Relaxed point defects in BaLaAg10 (Pmmm)

Each is one defect in a periodic cell, named by the atoms that it adds and removes. Nearby atoms may have rearranged, and its site needn't be the most stable one. Unless it was free, the lattice is the bulk crystal's, which may come from another functional.

One interstitial H atom (Ag40Ba4HLa4), relaxed in r2SCAN with the lattice free:
49
Lattice="-9.2838 -5.7184 0.0001 -18.5675 0 0 9.2838 11.437 -9.9397" pbc="T T T"
Ba -13.935 5.749 -9.914
Ba -9.3 5.749 -9.927
Ba -4.655 5.749 -9.927
Ba -0.02 5.749 -9.914
Ag -11.62 8.625 -9.92
Ag -6.977 8.606 -9.904
Ag -2.335 8.625 -9.92
Ag 2.306 8.604 -9.938
Ag -9.307 8.604 -8.181
Ag -4.648 8.604 -8.181
Ag -0.014 8.613 -8.186
Ag 4.627 8.613 -8.186
Ag -16.261 4.278 -7.356
Ag -11.621 4.295 -7.354
Ag -6.977 4.335 -7.447
Ag -2.334 4.295 -7.354
Ag -6.977 7.204 -7.363
Ag 2.306 7.178 -7.41
Ag -11.633 7.217 -7.348
Ag -2.322 7.217 -7.348
Ag -9.311 5.761 -6.554
Ag -4.644 5.761 -6.554
Ag -13.943 5.75 -6.539
Ag -0.012 5.75 -6.539
Ag -20.902 0.032 -4.951
Ag -16.261 0.036 -4.952
Ag -11.62 0.032 -4.951
La -13.947 2.875 -4.951
La -0.008 2.875 -4.951
Ag 2.306 5.696 -4.951
La -9.179 2.899 -4.949
La -4.776 2.899 -4.949
H -6.977 3.585 -4.892
Ag -9.296 0.029 -3.363
Ag -4.659 0.029 -3.363
Ag -18.596 0.047 -3.347
Ag -13.926 0.047 -3.347
Ag -11.603 1.498 -2.552
Ag -2.351 1.498 -2.552
Ag -20.904 -1.423 -2.546
Ag -16.261 -1.387 -2.465
Ag -11.618 -1.423 -2.546
Ag -6.977 -1.442 -2.547
Ag -16.261 1.484 -2.538
Ag -6.977 1.455 -2.487
Ag -23.215 -2.834 -1.72
Ag -18.582 -2.824 -1.714
Ag -13.94 -2.824 -1.714
Ag -9.307 -2.834 -1.72

One Ba vacancy (Ag40Ba3La4), relaxed in r2SCAN:
47
Lattice="9.2218 5.7548 0 18.4437 0 0 -9.2218 -11.5095 -9.9325" pbc="T T T"
Ag 9.222 -8.858 -8.355
Ag 0 -8.406 -8.355
Ag -4.611 -8.632 -8.198
Ag 4.611 -8.632 -8.198
Ag 6.956 -7.227 -7.393
Ag 11.488 -7.227 -7.393
Ag 6.956 -4.282 -7.393
Ag 11.488 -4.282 -7.393
Ag -2.329 -7.253 -7.307
Ag 2.329 -7.253 -7.307
Ag 2.329 -4.256 -7.307
Ag 16.115 -4.256 -7.307
Ag 0 -5.755 -6.752
Ag 9.222 -5.755 -6.56
Ag 4.633 -5.755 -6.547
Ag 13.81 -5.755 -6.547
Ag 6.954 -5.755 -4.97
Ag 11.489 -5.755 -4.97
La 0 -2.877 -4.966
La 4.611 -2.877 -4.966
La 9.222 -2.877 -4.966
La 13.833 -2.877 -4.966
Ag 6.954 0 -4.963
Ag 11.489 0 -4.963
Ag 4.633 0 -3.386
Ag 9.222 0 -3.373
Ag 13.81 0 -3.386
Ag 18.444 0 -3.18
Ag 2.329 -1.499 -2.625
Ag 16.115 -1.499 -2.625
Ag 16.115 1.499 -2.625
Ag 20.773 1.499 -2.625
Ag 6.956 -1.472 -2.54
Ag 11.488 -1.472 -2.54
Ag 6.956 1.472 -2.54
Ag 11.488 1.472 -2.54
Ag 13.833 2.877 -1.734
Ag 23.055 2.877 -1.734
Ag 18.444 2.651 -1.578
Ag 9.222 3.104 -1.578
Ba 4.361 0 0
Ba 9.222 0 0
Ba 14.082 0 0
Ag 6.878 2.813 0
Ag 11.566 2.813 0
Ag 16.1 2.941 0
Ag 20.787 2.941 0

One La vacancy (Ag40Ba4La3), relaxed in r2SCAN:
47
Lattice="9.2218 5.7548 0 18.4437 0 0 -9.2218 -11.5095 -9.9325" pbc="T T T"
Ag -4.579 -8.631 -8.265
Ag 0.002 -8.631 -8.285
Ag 4.584 -8.631 -8.265
Ag 9.224 -8.631 -8.058
Ag 6.879 -7.199 -7.463
Ag 11.57 -7.199 -7.463
Ag 2.348 -4.307 -7.463
Ag 16.101 -4.307 -7.463
Ag -2.265 -7.219 -7.433
Ag 2.27 -7.219 -7.433
Ag 6.957 -4.288 -7.433
Ag 11.492 -4.288 -7.433
Ag 4.613 -5.753 -6.619
Ag 13.835 -5.753 -6.619
Ag 9.224 -5.889 -6.548
Ag 0.002 -5.618 -6.548
Ag 6.898 -5.683 -5.025
Ag 11.551 -5.683 -5.025
La 4.602 -2.876 -5.025
La 9.224 -2.876 -5.021
La 13.846 -2.876 -5.025
Ag 6.898 -0.069 -5.025
Ag 11.551 -0.069 -5.025
Ag 18.446 -0.135 -3.501
Ag 9.224 0.138 -3.501
Ag 4.613 0.002 -3.433
Ag 13.835 0.002 -3.433
Ag 6.958 -1.464 -2.617
Ag 11.491 -1.464 -2.617
Ag 2.348 -1.444 -2.587
Ag 16.101 -1.444 -2.587
Ag 6.879 1.447 -2.587
Ag 11.57 1.447 -2.587
Ag 16.18 1.467 -2.617
Ag 20.713 1.467 -2.617
Ag 9.224 2.879 -1.999
Ag 13.864 2.879 -1.786
Ag 18.446 2.879 -1.757
Ag 23.028 2.879 -1.786
Ba 4.613 0.002 -0.06
Ba 9.224 0.004 -0.057
Ba 13.835 0.002 -0.06
Ba 18.446 -0.001 -0.057
Ag 6.943 2.879 -0.084
Ag 11.505 2.879 -0.084
Ag 16.163 2.879 -0.033
Ag 20.73 2.879 -0.033

One Ag vacancy (Ag39Ba4La4), relaxed in r2SCAN:
47
Lattice="9.2218 5.7548 0 18.4437 0 0 -9.2218 -11.5095 -9.9325" pbc="T T T"
Ba 9.222 -11.394 -9.858
Ag -2.311 -8.632 -9.929
Ag 2.311 -8.632 -9.929
Ba 9.222 -5.87 -9.858
Ag -4.636 -8.632 -8.193
Ag 0 -8.632 -8.233
Ag 4.636 -8.632 -8.193
Ag -2.317 -7.226 -7.373
Ag 2.317 -7.226 -7.373
Ag 6.962 -7.246 -7.371
Ag 11.482 -7.246 -7.371
Ag 2.26 -4.263 -7.371
Ag 6.905 -4.284 -7.373
Ag 11.538 -4.284 -7.373
Ag 16.184 -4.263 -7.371
Ag 4.611 -5.755 -6.564
Ag 13.833 -5.755 -6.564
Ag 0 -5.805 -6.531
Ag 9.222 -5.704 -6.531
Ag -2.302 -5.74 -4.97
Ag 2.302 -5.74 -4.97
La 4.584 -2.877 -4.97
La 9.222 -2.877 -4.96
La 13.86 -2.877 -4.97
La 18.444 -2.877 -5.011
Ag 16.142 -0.015 -4.97
Ag 20.745 -0.015 -4.97
Ag 4.611 0 -3.381
Ag 13.833 0 -3.381
Ag 9.222 0.015 -3.344
Ag 18.444 -0.015 -3.344
Ag 2.297 -1.472 -2.559
Ag 6.912 -1.469 -2.576
Ag 11.532 -1.469 -2.576
Ag 16.147 -1.472 -2.559
Ag 6.925 1.472 -2.559
Ag 11.518 1.472 -2.559
Ag 16.134 1.469 -2.576
Ag 20.754 1.469 -2.576
Ag 18.444 2.877 -1.788
Ag 9.222 2.877 -1.694
Ag 13.825 2.877 -1.749
Ag 23.062 2.877 -1.749
Ba 4.611 0 -0.003
Ba 13.833 0 -0.003
Ag 16.12 2.877 -0.006
Ag 20.767 2.877 -0.006
